Relaxed point defects in InTeMgAs (P3m1)

Each is one defect in a periodic cell, named by the atoms that it adds and removes. Nearby atoms may have rearranged, and its site needn't be the most stable one. Unless it was free, the lattice is the bulk crystal's, which may come from another functional.

One In vacancy (As21In20Mg21Te21), relaxed in r2SCAN+rVV10:
83
Lattice="-8.7866 -7.6095 0 -2.1967 11.4142 0 4.3933 0 -21.9257" pbc="T T T"
Te -6.594 3.809 -19.469
Te -2.223 -3.806 -19.08
Te -4.391 0.026 -19.082
Te 0.012 -0.013 -19.08
Te -2.213 3.804 -19.084
Te 2.204 3.796 -19.083
Te 0 7.627 -19.087
Mg -4.402 -5.242 -18.115
Mg -4.542 2.631 -18.118
Mg 0.147 10.229 -18.118
Mg -2.202 -1.264 -18.027
Mg -0.007 2.532 -18.032
Mg 2.2 6.344 -18.038
Mg -2.204 6.352 -18.034
Te -4.398 -5.085 -15.322
Te -6.592 -1.265 -15.269
Te -2.198 -1.263 -15.261
Te -4.402 2.546 -15.325
Te 0.003 2.536 -15.26
Te -2.201 6.343 -15.263
Te 0.007 10.15 -15.323
Mg -4.397 -2.556 -14.215
Mg -6.588 1.286 -14.211
Mg -2.215 1.284 -14.205
Mg 2.211 1.256 -14.2
Mg -4.411 5.067 -14.204
Mg -0.001 5.076 -14.187
Mg -2.182 8.889 -14.205
Te -6.581 -6.352 -11.421
Te -4.393 -2.544 -11.441
Te -6.589 1.265 -11.438
Te -2.2 1.275 -11.428
Te -4.395 5.068 -11.428
Te 0.004 5.07 -11.418
Te -2.197 8.876 -11.426
Mg -6.584 -3.811 -10.337
Mg -4.393 -0.008 -10.347
Mg -0.003 0.001 -10.343
Mg -6.581 3.79 -10.327
Mg -2.194 3.81 -10.329
Mg -4.401 7.605 -10.338
Mg 0.002 7.61 -10.338
As -6.586 -3.804 -7.723
As -4.395 -0.005 -7.732
As 0.002 0 -7.716
As -6.58 3.796 -7.705
As -2.193 3.81 -7.71
As -4.397 7.605 -7.714
As 0.006 7.607 -7.724
In -6.586 -1.27 -6.865
In -2.201 -1.27 -6.885
In -8.785 2.528 -6.883
In -4.371 2.52 -6.872
In 0.007 2.538 -6.881
In -6.602 6.329 -6.872
In -2.195 6.357 -6.873
As -6.589 -1.268 -4.208
As -2.181 -1.262 -4.215
As -8.799 2.545 -4.212
As -4.386 2.526 -4.202
As 0 2.522 -4.212
As -6.598 6.341 -4.202
As -2.189 6.35 -4.205
In -8.785 -2.546 -3.381
In -4.384 -2.531 -3.382
In -6.597 1.273 -3.382
In -4.39 5.071 -3.398
In -2.184 1.26 -3.305
In -8.795 5.067 -3.305
In -2.197 8.886 -3.305
As -8.789 -2.557 -0.729
As -4.371 -2.525 -0.729
As -1.998 1.137 -0.667
As -6.611 1.285 -0.73
As -9.004 4.969 -0.667
As -4.392 5.074 -0.746
As -2.183 9.125 -0.669
In -6.567 -3.894 -0.03
In -8.881 0.029 -0.031
In -4.328 0.067 -0.03
In -2.21 3.691 -0.033
In -6.683 3.878 -0.036
In -4.284 7.656 -0.038
